Relaxed structures: Cmcm NbB(010) on Fm-3m NdTe(100)

2 cells of NbB(010) on 1 of NdTe(100), with [10-1] along [011]; the film is strained by +0.2% and −3.7% in the plane and +1.1% along its normal. The learned potential PET-MAD placed the film on the substrate, for up to three pairs of terminations. DFT then relaxed up to 6 Å on each side of the interface, with the rest of the substrate held and the rest of the film rigid, and the same atoms of each slab alone.

The interface (12 B, 12 Nb, 4 Nd and 4 Te atoms), relaxed in r2SCAN+rVV10:
32
Lattice="4.4823 0 0 0 4.4823 0 0 0 38.4" pbc="T T F"
Te 0.004 4.481 7.407
Nd 2.246 2.242 7.861
Nd 0 4.479 10.774
Te 2.242 2.238 10.955
Te 4.48 0.001 13.934
Nd 2.239 2.243 14.138
Nd 4.476 0.006 17.069
Te 2.235 2.247 17.461
Nb 2.234 0.007 19.484
Nb 4.475 2.248 19.484
B 4.475 0.007 20.303
B 2.234 2.248 20.392
B 1.116 1.13 21.282
B 3.352 3.366 21.282
Nb 3.363 1.119 22.086
Nb 1.104 3.377 22.086
Nb 1.115 1.129 23.937
Nb 3.353 3.367 23.937
B 3.355 1.127 24.71
B 1.113 3.368 24.71
B 2.234 0.008 25.729
B 4.475 2.249 25.729
Nb 4.475 0.007 26.504
Nb 2.234 2.248 26.504
Nb 2.235 0.004 28.33
Nb 4.476 2.245 28.33
B 4.475 0.005 29.106
B 2.234 2.246 29.106
B 1.112 1.121 30.089
B 3.353 3.363 30.089
Nb 3.352 1.123 30.855
Nb 1.111 3.364 30.855

The slab of Fm-3m NdTe(100) alone (4 Nd and 4 Te atoms), relaxed in r2SCAN+rVV10:
8
Lattice="4.4823 0 0 0 4.4823 0 0 0 24" pbc="T T F"
Te 0.004 4.481 6.914
Nd 2.246 2.242 7.368
Nd 0 4.479 10.281
Te 2.242 2.238 10.461
Te 0.001 0 13.404
Nd 2.242 2.241 13.709
Nd 4.481 0.004 16.416
Te 2.24 2.244 16.968

The strained slab of Cmcm NbB(010) alone (12 B and 12 Nb atoms), relaxed in r2SCAN+rVV10:
24
Lattice="4.4823 0 0 0 4.4823 0 0 0 25.6" pbc="T T F"
Nb 2.236 0.012 7.104
Nb 4.477 2.251 7.104
B 4.477 0.011 7.897
B 2.236 2.252 7.897
B 1.115 1.131 8.835
B 3.357 3.373 8.834
Nb 3.357 1.131 9.653
Nb 1.115 3.373 9.653
Nb 1.115 1.131 11.527
Nb 3.357 3.373 11.527
B 3.357 1.131 12.291
B 1.116 3.372 12.291
B 2.236 0.012 13.31
B 4.477 2.253 13.31
Nb 4.477 0.011 14.085
Nb 2.236 2.252 14.085
Nb 2.237 0.008 15.911
Nb 4.478 2.249 15.911
B 4.477 0.009 16.687
B 2.236 2.25 16.687
B 1.115 1.125 17.67
B 3.356 3.367 17.67
Nb 3.354 1.127 18.436
Nb 1.113 3.368 18.436
